Relaxed structures from a DFT study of S on Cu's site at the 1/2⟨110⟩ edge dislocation in Cu (Fm-3m)

They can include metastable forms and reference structures, such as a clean host or a free molecule. Learned potentials proposed many of the starting structures, and made any amorphous part.

The defect in the dipole's cell (Cu743S), relaxed in PBEsol with the first 502 atoms held:
744
Lattice="39.2928 0 0 0.0652 24.6673 2.1821 0 0 8.7284" pbc="T T T"
Cu 12.999 1.242 0.629
Cu 15.63 1.194 0.639
Cu 18.799 7.198 0.646
Cu 26.096 0.787 0.714
Cu 28.706 0.751 0.716
Cu 31.32 0.75 0.717
Cu 33.928 0.782 0.716
Cu 23.487 0.863 0.704
Cu 36.534 0.855 0.705
Cu 20.872 0.974 0.684
Cu 39.145 0.963 0.687
Cu 18.251 1.096 0.66
Cu 4.413 7.314 0.707
Cu 16.393 7.328 0.745
Cu 6.801 7.376 0.841
Cu 14.007 7.36 0.882
Cu 9.194 7.347 0.952
Cu 11.606 7.337 0.968
Cu 11.69 3.262 1.247
Cu 1.09 3.043 1.344
Cu 19.637 3.057 1.338
Cu 3.714 3.163 1.313
Cu 6.355 3.248 1.277
Cu 14.358 3.248 1.267
Cu 17.007 3.177 1.303
Cu 9.016 3.266 1.251
Cu 25.071 9.005 1.345
Cu 27.552 8.967 1.328
Cu 30.038 8.955 1.322
Cu 32.524 8.962 1.328
Cu 35.009 8.998 1.342
Cu 27.433 2.8 1.384
Cu 30.016 2.782 1.385
Cu 32.599 2.797 1.386
Cu 35.184 2.846 1.381
Cu 22.25 2.94 1.364
Cu 24.846 2.852 1.379
Cu 37.776 2.931 1.367
Cu 22.6 9.085 1.366
Cu 37.483 9.075 1.36
Cu 0.648 9.191 1.385
Cu 20.147 9.207 1.397
Cu 17.708 9.346 1.448
Cu 25.18 15.216 1.362
Cu 34.923 15.206 1.37
Cu 22.742 15.31 1.433
Cu 15.269 9.433 1.52
Cu 20.303 15.45 1.482
Cu 17.848 15.568 1.511
Cu 12.832 9.444 1.587
Cu 10.356 5.27 1.825
Cu 13.034 5.269 1.841
Cu 4.961 5.233 1.935
Cu 15.742 5.24 1.909
Cu 7.671 5.276 1.856
Cu 28.846 17.306 1.912
Cu 31.258 17.299 1.918
Cu 21.044 5.02 2.031
Cu 38.989 5.01 2.039
Cu 2.3 5.124 2.001
Cu 18.425 5.138 1.986
Cu 26.448 17.282 2.005
Cu 33.654 17.268 2.021
Cu 28.745 4.833 2.072
Cu 31.298 4.831 2.073
Cu 23.625 4.925 2.056
Cu 26.189 4.862 2.068
Cu 33.853 4.858 2.071
Cu 36.414 4.918 2.061
Cu 28.811 11.034 2.053
Cu 31.277 11.031 2.054
Cu 33.744 11.046 2.075
Cu 23.883 11.112 2.106
Cu 26.346 11.054 2.075
Cu 36.209 11.102 2.103
Cu 21.429 11.22 2.137
Cu 24.061 17.325 2.143
Cu 18.982 11.357 2.171
Cu 16.533 11.468 2.212
Cu 21.652 17.459 2.234
Cu 27.432 23.404 2.246
Cu 30.076 23.39 2.249
Cu 32.718 23.4 2.246
Cu 24.803 23.457 2.235
Cu 35.344 23.451 2.234
Cu 22.181 23.559 2.213
Cu 19.561 23.681 2.189
Cu 16.947 23.789 2.17
Cu 19.193 17.585 2.266
Cu 14.316 1.224 2.814
Cu 16.941 1.15 2.831
Cu 24.998 6.94 2.784
Cu 27.512 6.899 2.781
Cu 30.03 6.886 2.78
Cu 32.547 6.896 2.782
Cu 35.064 6.934 2.784
Cu 22.495 7.017 2.787
Cu 37.572 7.008 2.784
Cu 0.765 7.115 2.794
Cu 20.02 7.13 2.805
Cu 3.209 7.248 2.841
Cu 25.143 13.148 2.826
Cu 27.597 13.119 2.782
Cu 30.048 13.114 2.764
Cu 32.5 13.112 2.784
Cu 34.956 13.138 2.828
Cu 30.013 0.746 2.898
Cu 24.791 0.82 2.893
Cu 27.4 0.765 2.898
Cu 32.625 0.761 2.899
Cu 35.231 0.814 2.894
Cu 22.18 0.915 2.877
Cu 37.838 0.906 2.879
Cu 19.562 1.036 2.854
Cu 17.591 7.269 2.869
Cu 22.69 13.235 2.871
Cu 20.244 13.369 2.907
Cu 17.794 13.494 2.938
Cu 5.608 7.36 2.953
Cu 15.2 7.36 2.996
Cu 20.692 19.578 3.042
Cu 18.099 19.684 3.009
Cu 12.81 7.347 3.118
Cu 7.995 7.365 3.088
Cu 23.334 19.458 3.099
Cu 10.399 7.336 3.155
Cu 26.039 19.384 3.182
Cu 28.735 19.375 3.229
Cu 31.409 19.37 3.226
Cu 34.108 19.375 3.173
Cu 7.683 3.263 3.444
Cu 10.353 3.264 3.428
Cu 13.026 3.259 3.437
Cu 20.946 2.996 3.534
Cu 39.077 2.984 3.539
Cu 2.4 3.104 3.512
Cu 18.324 3.12 3.504
Cu 5.032 3.214 3.477
Cu 15.685 3.222 3.467
Cu 23.833 9.04 3.537
Cu 26.311 8.982 3.518
Cu 28.795 8.958 3.506
Cu 31.281 8.956 3.506
Cu 33.767 8.975 3.517
Cu 36.248 9.031 3.533
Cu 26.4 15.2 3.506
Cu 28.835 15.202 3.456
Cu 31.267 15.197 3.458
Cu 33.703 15.189 3.514
Cu 26.14 2.821 3.565
Cu 28.725 2.787 3.567
Cu 31.308 2.786 3.568
Cu 33.891 2.817 3.567
Cu 23.549 2.892 3.555
Cu 36.479 2.884 3.558
Cu 21.371 9.142 3.562
Cu 38.715 9.129 3.553
Cu 18.926 9.278 3.602
Cu 36.143 15.245 3.589
Cu 23.96 15.253 3.582
Cu 21.523 15.38 3.643
Cu 14.05 9.445 3.74
Cu 16.489 9.4 3.664
Cu 19.077 15.513 3.68
Cu 16.613 15.611 3.704
Cu 22.108 21.536 3.732
Cu 19.487 21.659 3.703
Cu 16.885 21.76 3.683
Cu 24.745 21.429 3.769
Cu 27.402 21.386 3.801
Cu 30.075 21.38 3.811
Cu 32.746 21.379 3.798
Cu 35.399 21.422 3.766
Cu 9.018 5.274 4.016
Cu 11.693 5.269 4.009
Cu 17.093 5.196 4.133
Cu 6.315 5.265 4.074
Cu 14.385 5.262 4.051
Cu 27.644 17.294 4.13
Cu 30.053 17.308 4.084
Cu 32.459 17.282 4.141
Cu 24.909 4.889 4.246
Cu 35.132 4.884 4.25
Cu 22.338 4.968 4.228
Cu 37.699 4.961 4.234
Cu 0.993 5.065 4.204
Cu 19.741 5.077 4.194
Cu 3.622 5.183 4.154
Cu 27.579 11.041 4.244
Cu 30.044 11.031 4.232
Cu 32.511 11.035 4.245
Cu 27.468 4.844 4.253
Cu 30.021 4.828 4.255
Cu 32.575 4.841 4.255
Cu 25.114 11.077 4.273
Cu 34.978 11.068 4.271
Cu 37.438 11.149 4.3
Cu 22.654 11.16 4.304
Cu 20.205 11.288 4.336
Cu 25.255 17.287 4.257
Cu 34.846 17.277 4.274
Cu 15.642 23.831 4.346
Cu 17.758 11.419 4.373
Cu 15.305 11.501 4.418
Cu 22.862 17.388 4.38
Cu 20.428 17.526 4.438
Cu 26.115 23.425 4.424
Cu 28.753 23.394 4.43
Cu 31.399 23.391 4.43
Cu 34.033 23.419 4.424
Cu 23.492 23.503 4.407
Cu 36.653 23.495 4.406
Cu 20.87 23.62 4.383
Cu 18.253 23.739 4.361
Cu 17.949 17.636 4.453
Cu 20.872 0.974 5.048
Cu 18.251 1.096 5.024
Cu 12.999 1.242 4.993
Cu 15.63 1.194 5.003
Cu 26.254 6.915 4.964
Cu 28.771 6.889 4.962
Cu 31.288 6.888 4.963
Cu 33.806 6.911 4.966
Cu 23.744 6.974 4.967
Cu 36.32 6.966 4.966
Cu 21.253 7.069 4.975
Cu 38.819 7.058 4.969
Cu 1.993 7.179 4.992
Cu 18.799 7.198 5.011
Cu 26.37 13.128 4.984
Cu 28.823 13.116 4.951
Cu 31.274 13.112 4.952
Cu 33.728 13.119 4.987
Cu 23.916 13.183 5.031
Cu 36.183 13.174 5.033
Cu 26.096 0.787 5.079
Cu 28.706 0.751 5.08
Cu 31.32 0.75 5.081
Cu 33.928 0.782 5.08
Cu 23.487 0.863 5.068
Cu 36.534 0.855 5.07
Cu 39.145 0.963 5.051
Cu 4.413 7.314 5.071
Cu 16.393 7.328 5.109
Cu 21.467 13.3 5.072
Cu 19.02 13.436 5.105
Cu 16.565 13.54 5.136
Cu 6.801 7.376 5.206
Cu 14.007 7.36 5.246
Cu 22.005 19.517 5.248
Cu 19.391 19.634 5.205
Cu 16.812 19.727 5.182
Cu 9.194 7.347 5.316
Cu 11.606 7.337 5.332
Cu 24.681 19.411 5.322
Cu 35.464 19.403 5.313
Cu 27.392 19.376 5.395
Cu 30.071 19.374 5.415
Cu 32.754 19.367 5.389
Cu 6.355 3.248 5.641
Cu 14.358 3.248 5.632
Cu 9.016 3.266 5.615
Cu 11.69 3.262 5.612
Cu 30.051 15.202 5.632
Cu 27.433 2.8 5.749
Cu 35.184 2.846 5.746
Cu 22.25 2.94 5.728
Cu 24.846 2.852 5.743
Cu 37.776 2.931 5.731
Cu 1.09 3.043 5.708
Cu 19.637 3.057 5.702
Cu 3.714 3.163 5.677
Cu 17.007 3.177 5.668
Cu 25.071 9.005 5.709
Cu 27.552 8.967 5.693
Cu 30.038 8.955 5.686
Cu 32.524 8.962 5.692
Cu 35.009 8.998 5.707
Cu 22.6 9.085 5.73
Cu 37.483 9.075 5.724
Cu 25.18 15.216 5.727
Cu 27.619 15.199 5.657
Cu 32.484 15.189 5.662
Cu 34.923 15.206 5.734
Cu 30.016 2.782 5.75
Cu 32.599 2.797 5.75
Cu 0.648 9.191 5.75
Cu 20.147 9.207 5.761
Cu 17.708 9.346 5.812
Cu 22.742 15.31 5.798
Cu 20.303 15.45 5.846
Cu 15.269 9.433 5.884
Cu 17.848 15.568 5.875
Cu 23.424 21.477 5.933
Cu 20.795 21.598 5.898
Cu 18.184 21.713 5.874
Cu 12.832 9.444 5.951
Cu 26.071 21.399 5.969
Cu 28.737 21.382 5.991
Cu 31.411 21.378 5.99
Cu 34.075 21.391 5.966
Cu 7.671 5.276 6.22
Cu 10.356 5.27 6.189
Cu 13.034 5.268 6.205
Cu 18.425 5.138 6.35
Cu 4.961 5.233 6.299
Cu 15.742 5.24 6.273
Cu 28.846 17.306 6.276
Cu 31.258 17.299 6.282
Cu 28.745 4.833 6.436
Cu 31.298 4.831 6.437
Cu 23.625 4.925 6.421
Cu 26.189 4.862 6.432
Cu 33.853 4.858 6.435
Cu 36.414 4.918 6.425
Cu 21.044 5.02 6.395
Cu 38.989 5.01 6.403
Cu 2.3 5.124 6.365
Cu 28.811 11.034 6.417
Cu 31.277 11.031 6.418
Cu 33.744 11.046 6.439
Cu 26.346 11.054 6.439
Cu 26.448 17.282 6.369
Cu 33.654 17.268 6.385
Cu 23.883 11.112 6.471
Cu 36.209 11.102 6.468
Cu 21.429 11.22 6.501
Cu 18.982 11.357 6.535
Cu 24.061 17.325 6.507
Cu 16.947 23.789 6.534
Cu 16.533 11.468 6.577
Cu 21.652 17.459 6.599
Cu 19.193 17.585 6.631
Cu 27.432 23.404 6.61
Cu 30.076 23.39 6.613
Cu 32.718 23.4 6.61
Cu 24.803 23.457 6.599
Cu 35.344 23.451 6.598
Cu 22.181 23.559 6.577
Cu 19.561 23.681 6.553
Cu 24.998 6.94 7.148
Cu 27.512 6.899 7.145
Cu 30.03 6.886 7.144
Cu 32.547 6.896 7.146
Cu 35.064 6.934 7.148
Cu 37.572 7.008 7.148
Cu 27.597 13.119 7.146
Cu 30.049 13.114 7.128
Cu 32.5 13.112 7.148
Cu 22.18 0.915 7.241
Cu 37.838 0.906 7.243
Cu 19.562 1.036 7.218
Cu 14.316 1.224 7.178
Cu 16.941 1.15 7.195
Cu 22.495 7.017 7.151
Cu 0.765 7.115 7.157
Cu 20.02 7.13 7.168
Cu 3.209 7.248 7.204
Cu 17.591 7.269 7.233
Cu 25.143 13.148 7.19
Cu 34.956 13.138 7.192
Cu 22.69 13.235 7.235
Cu 30.013 0.746 7.262
Cu 24.791 0.82 7.256
Cu 27.4 0.765 7.262
Cu 32.625 0.761 7.263
Cu 35.231 0.814 7.258
Cu 5.608 7.36 7.316
Cu 20.244 13.369 7.271
Cu 17.794 13.494 7.303
Cu 15.2 7.36 7.36
Cu 20.692 19.578 7.406
Cu 18.099 19.684 7.374
Cu 10.399 7.336 7.519
Cu 12.809 7.347 7.482
Cu 7.995 7.365 7.452
Cu 26.039 19.384 7.546
Cu 34.108 19.375 7.537
Cu 23.334 19.458 7.463
Cu 28.735 19.375 7.593
Cu 31.409 19.37 7.59
Cu 5.032 3.214 7.841
Cu 15.685 3.222 7.83
Cu 7.683 3.263 7.808
Cu 10.353 3.264 7.792
Cu 13.026 3.259 7.801
Cu 28.835 15.202 7.82
Cu 31.267 15.197 7.823
Cu 26.14 2.821 7.929
Cu 28.725 2.787 7.931
Cu 31.308 2.786 7.932
Cu 33.891 2.817 7.931
Cu 23.549 2.892 7.919
Cu 36.479 2.884 7.921
Cu 20.946 2.996 7.898
Cu 39.077 2.984 7.902
Cu 2.4 3.104 7.875
Cu 18.324 3.12 7.868
Cu 23.833 9.04 7.901
Cu 26.311 8.982 7.882
Cu 28.795 8.958 7.869
Cu 31.281 8.956 7.869
Cu 33.767 8.975 7.881
Cu 36.248 9.031 7.896
Cu 21.371 9.142 7.926
Cu 38.715 9.129 7.917
Cu 26.4 15.2 7.871
Cu 33.703 15.189 7.878
Cu 23.96 15.253 7.947
Cu 18.926 9.278 7.965
Cu 16.489 9.4 8.028
Cu 36.143 15.245 7.954
Cu 21.523 15.379 8.007
Cu 19.077 15.513 8.045
Cu 16.885 21.76 8.048
Cu 14.05 9.445 8.104
Cu 16.613 15.611 8.069
Cu 24.745 21.429 8.134
Cu 35.399 21.422 8.13
Cu 22.108 21.536 8.097
Cu 19.487 21.659 8.067
Cu 27.402 21.386 8.165
Cu 30.075 21.38 8.176
Cu 32.746 21.379 8.162
Cu 6.315 5.265 8.438
Cu 9.018 5.274 8.38
Cu 11.693 5.269 8.373
Cu 14.385 5.262 8.414
Cu 30.053 17.308 8.448
Cu 3.622 5.183 8.518
Cu 17.093 5.196 8.497
Cu 27.644 17.294 8.494
Cu 32.459 17.282 8.506
Cu 27.468 4.844 8.616
Cu 30.021 4.828 8.618
Cu 32.575 4.841 8.619
Cu 24.909 4.889 8.609
Cu 35.132 4.884 8.613
Cu 22.338 4.968 8.592
Cu 37.699 4.961 8.597
Cu 0.993 5.065 8.568
Cu 19.741 5.077 8.558
Cu 27.579 11.041 8.608
Cu 30.044 11.031 8.596
Cu 32.511 11.035 8.608
Cu 25.114 11.077 8.637
Cu 34.978 11.068 8.635
Cu 25.255 17.287 8.622
Cu 34.846 17.277 8.638
Cu 37.438 11.149 8.663
Cu 22.654 11.16 8.668
Cu 20.205 11.288 8.699
Cu 17.758 11.419 8.737
Cu 22.862 17.388 8.744
Cu 20.87 23.62 8.748
Cu 18.253 23.739 8.725
Cu 15.642 23.831 8.711
Cu 15.305 11.501 8.782
Cu 20.428 17.526 8.803
Cu 17.949 17.636 8.818
Cu 26.115 23.425 8.789
Cu 28.753 23.394 8.795
Cu 31.399 23.391 8.795
Cu 34.033 23.419 8.789
Cu 23.492 23.503 8.771
Cu 36.653 23.495 8.771
Cu 26.254 6.915 9.328
Cu 28.771 6.889 9.326
Cu 31.288 6.888 9.327
Cu 33.806 6.911 9.329
Cu 23.744 6.974 9.331
Cu 36.32 6.966 9.33
Cu 21.253 7.069 9.338
Cu 38.819 7.058 9.332
Cu 26.37 13.128 9.349
Cu 28.823 13.116 9.315
Cu 31.274 13.112 9.317
Cu 1.993 7.179 9.356
Cu 33.728 13.119 9.352
Cu 23.916 13.183 9.396
Cu 36.183 13.174 9.398
Cu 21.467 13.3 9.436
Cu 19.02 13.436 9.47
Cu 16.565 13.54 9.501
Cu 16.812 19.727 9.546
Cu 22.005 19.517 9.613
Cu 19.391 19.634 9.57
Cu 24.681 19.411 9.687
Cu 35.464 19.403 9.677
Cu 27.392 19.376 9.76
Cu 30.071 19.374 9.78
Cu 32.754 19.367 9.753
Cu 27.619 15.199 10.022
Cu 30.051 15.202 9.997
Cu 32.484 15.189 10.027
Cu 18.184 21.713 10.239
Cu 26.071 21.399 10.334
Cu 34.075 21.391 10.331
Cu 23.424 21.477 10.297
Cu 20.795 21.598 10.263
Cu 28.737 21.382 10.356
Cu 31.411 21.378 10.355
Cu 5.09 1.186 0.642
Cu 7.713 1.241 0.629
Cu 10.354 1.255 0.626
Cu 2.469 1.084 0.664
Cu 3.089 9.326 1.431
Cu 37.36 15.303 1.44
Cu 5.527 9.431 1.499
Cu 0.505 15.44 1.485
Cu 2.959 15.556 1.518
Cu 5.434 15.636 1.529
Cu 15.377 15.644 1.532
Cu 7.924 15.675 1.544
Cu 12.896 15.68 1.547
Cu 10.4 9.44 1.607
Cu 7.966 9.453 1.573
Cu 10.413 15.686 1.559
Cu 38.664 11.208 2.132
Cu 1.818 11.34 2.165
Cu 4.265 11.454 2.205
Cu 6.72 11.518 2.25
Cu 36.039 17.319 2.158
Cu 38.453 17.451 2.243
Cu 37.962 23.55 2.213
Cu 1.286 23.67 2.191
Cu 3.898 23.784 2.17
Cu 6.506 23.858 2.159
Cu 9.115 23.898 2.156
Cu 11.728 23.896 2.159
Cu 14.339 23.863 2.161
Cu 9.176 11.525 2.288
Cu 11.626 11.527 2.291
Cu 14.078 11.518 2.26
Cu 1.622 17.575 2.27
Cu 4.117 17.67 2.275
Cu 6.637 17.73 2.277
Cu 14.191 17.732 2.276
Cu 16.701 17.678 2.273
Cu 9.161 17.756 2.279
Cu 11.677 17.756 2.278
Cu 3.78 1.14 2.835
Cu 6.399 1.222 2.815
Cu 9.031 1.253 2.809
Cu 11.678 1.251 2.809
Cu 1.16 1.023 2.858
Cu 37.407 13.226 2.871
Cu 0.559 13.356 2.906
Cu 3.009 13.482 2.938
Cu 5.468 13.562 2.965
Cu 7.938 13.599 2.993
Cu 10.404 13.611 3.008
Cu 12.87 13.603 2.997
Cu 15.335 13.572 2.97
Cu 0.144 19.567 3.04
Cu 2.729 19.676 3.004
Cu 5.3 19.758 2.995
Cu 7.87 19.805 2.989
Cu 10.426 19.819 2.981
Cu 12.976 19.804 2.988
Cu 15.531 19.761 2.993
Cu 36.805 19.45 3.091
Cu 1.87 9.258 3.587
Cu 4.307 9.387 3.645
Cu 38.578 15.371 3.647
Cu 6.747 9.45 3.72
Cu 1.729 15.502 3.684
Cu 4.197 15.602 3.705
Cu 6.678 15.649 3.71
Cu 9.165 15.684 3.734
Cu 11.655 15.685 3.735
Cu 14.137 15.666 3.722
Cu 38.031 21.528 3.731
Cu 1.353 21.649 3.704
Cu 3.952 21.757 3.68
Cu 6.545 21.827 3.668
Cu 14.297 21.828 3.675
Cu 9.132 21.863 3.667
Cu 11.714 21.86 3.673
Cu 9.183 9.446 3.78
Cu 11.616 9.44 3.786
Cu 0.595 11.273 4.33
Cu 5.203 23.825 4.346
Cu 7.809 23.882 4.34
Cu 10.42 23.9 4.34
Cu 13.034 23.883 4.342
Cu 3.041 11.405 4.365
Cu 5.493 11.496 4.409
Cu 37.241 17.383 4.391
Cu 0.387 17.516 4.443
Cu 5.367 17.702 4.437
Cu 7.907 17.745 4.44
Cu 39.271 23.61 4.384
Cu 2.594 23.729 4.362
Cu 7.948 11.528 4.454
Cu 10.401 11.529 4.475
Cu 12.851 11.525 4.461
Cu 2.868 17.628 4.454
Cu 12.933 17.747 4.459
Cu 15.446 17.709 4.456
Cu 10.417 17.759 4.459
Cu 2.47 1.083 5.029
Cu 5.089 1.187 5.006
Cu 7.713 1.242 4.993
Cu 10.353 1.254 4.991
Cu 38.63 13.289 5.072
Cu 1.783 13.424 5.104
Cu 4.236 13.527 5.133
Cu 6.703 13.588 5.163
Cu 9.173 13.605 5.185
Cu 11.638 13.61 5.187
Cu 14.103 13.592 5.167
Cu 38.125 19.509 5.244
Cu 1.437 19.626 5.203
Cu 4.003 19.73 5.173
Cu 6.583 19.804 5.152
Cu 9.16 19.824 5.159
Cu 11.703 19.815 5.167
Cu 14.254 19.786 5.172
Cu 3.089 9.328 5.795
Cu 37.36 15.303 5.803
Cu 5.527 9.43 5.863
Cu 7.967 9.453 5.937
Cu 0.506 15.44 5.85
Cu 2.961 15.558 5.878
Cu 5.427 15.617 5.891
Cu 15.376 15.644 5.895
Cu 7.932 15.657 5.907
Cu 10.411 15.687 5.918
Cu 12.896 15.678 5.912
Cu 36.716 21.47 5.93
Cu 39.34 21.59 5.9
Cu 2.651 21.709 5.875
Cu 5.248 21.795 5.857
Cu 7.839 21.847 5.851
Cu 13.005 21.848 5.857
Cu 15.59 21.799 5.86
Cu 10.425 21.868 5.854
Cu 10.399 9.442 5.971
Cu 38.664 11.208 6.496
Cu 1.817 11.34 6.528
Cu 36.041 17.32 6.522
Cu 3.899 23.782 6.535
Cu 6.505 23.861 6.522
Cu 9.113 23.895 6.521
Cu 11.729 23.896 6.524
Cu 14.339 23.863 6.525
Cu 4.267 11.458 6.569
Cu 6.721 11.517 6.615
Cu 14.078 11.518 6.624
Cu 38.455 17.452 6.607
Cu 1.622 17.576 6.635
Cu 4.102 17.669 6.64
Cu 14.19 17.732 6.639
Cu 16.7 17.677 6.637
S 6.642 17.771 6.644
Cu 9.181 17.753 6.643
Cu 11.678 17.756 6.643
Cu 37.962 23.55 6.578
Cu 1.285 23.672 6.556
Cu 9.175 11.529 6.651
Cu 11.627 11.526 6.654
Cu 1.16 1.023 7.222
Cu 3.78 1.14 7.198
Cu 6.399 1.221 7.18
Cu 9.031 1.253 7.172
Cu 11.677 1.251 7.173
Cu 37.407 13.226 7.235
Cu 0.56 13.357 7.27
Cu 3.007 13.478 7.302
Cu 5.469 13.566 7.332
Cu 15.335 13.572 7.334
Cu 7.938 13.603 7.36
Cu 10.408 13.606 7.372
Cu 12.871 13.604 7.361
Cu 0.145 19.568 7.403
Cu 2.732 19.676 7.374
Cu 5.285 19.779 7.365
Cu 7.878 19.82 7.356
Cu 10.423 19.818 7.35
Cu 12.974 19.804 7.351
Cu 15.531 19.761 7.358
Cu 36.806 19.451 7.457
Cu 1.87 9.259 7.951
Cu 4.308 9.387 8.009
Cu 38.576 15.371 8.011
Cu 1.727 15.501 8.049
Cu 3.95 21.758 8.049
Cu 6.545 21.826 8.036
Cu 14.297 21.828 8.04
Cu 9.131 21.861 8.036
Cu 11.714 21.859 8.038
Cu 6.747 9.45 8.085
Cu 9.183 9.446 8.143
Cu 4.184 15.59 8.077
Cu 6.679 15.644 8.098
Cu 9.179 15.673 8.106
Cu 11.658 15.684 8.1
Cu 14.139 15.666 8.087
Cu 38.031 21.528 8.096
Cu 1.353 21.649 8.068
Cu 11.615 9.441 8.15
Cu 0.595 11.274 8.693
Cu 3.041 11.404 8.73
Cu 39.27 23.61 8.748
Cu 2.593 23.729 8.727
Cu 5.203 23.826 8.709
Cu 7.809 23.882 8.703
Cu 10.42 23.898 8.705
Cu 13.034 23.883 8.706
Cu 5.493 11.497 8.773
Cu 7.948 11.528 8.817
Cu 10.4 11.527 8.841
Cu 12.851 11.525 8.825
Cu 37.241 17.383 8.755
Cu 0.387 17.517 8.808
Cu 2.87 17.625 8.822
Cu 5.369 17.704 8.842
Cu 7.909 17.744 8.847
Cu 12.934 17.747 8.824
Cu 15.447 17.709 8.82
Cu 10.418 17.757 8.827
Cu 38.63 13.289 9.436
Cu 1.783 13.423 9.469
Cu 4.237 13.525 9.502
Cu 6.703 13.587 9.531
Cu 14.103 13.593 9.531
Cu 4.02 19.721 9.547
Cu 9.145 19.815 9.533
Cu 11.702 19.815 9.533
Cu 14.252 19.786 9.536
Cu 9.173 13.604 9.554
Cu 11.638 13.609 9.552
Cu 38.129 19.508 9.609
Cu 1.44 19.625 9.568
Cu 6.586 19.798 9.551
Cu 2.655 21.705 10.239
Cu 5.248 21.798 10.224
Cu 13.006 21.849 10.22
Cu 15.59 21.799 10.225
Cu 7.841 21.851 10.218
Cu 10.423 21.864 10.218
Cu 36.716 21.47 10.295
Cu 39.34 21.59 10.263
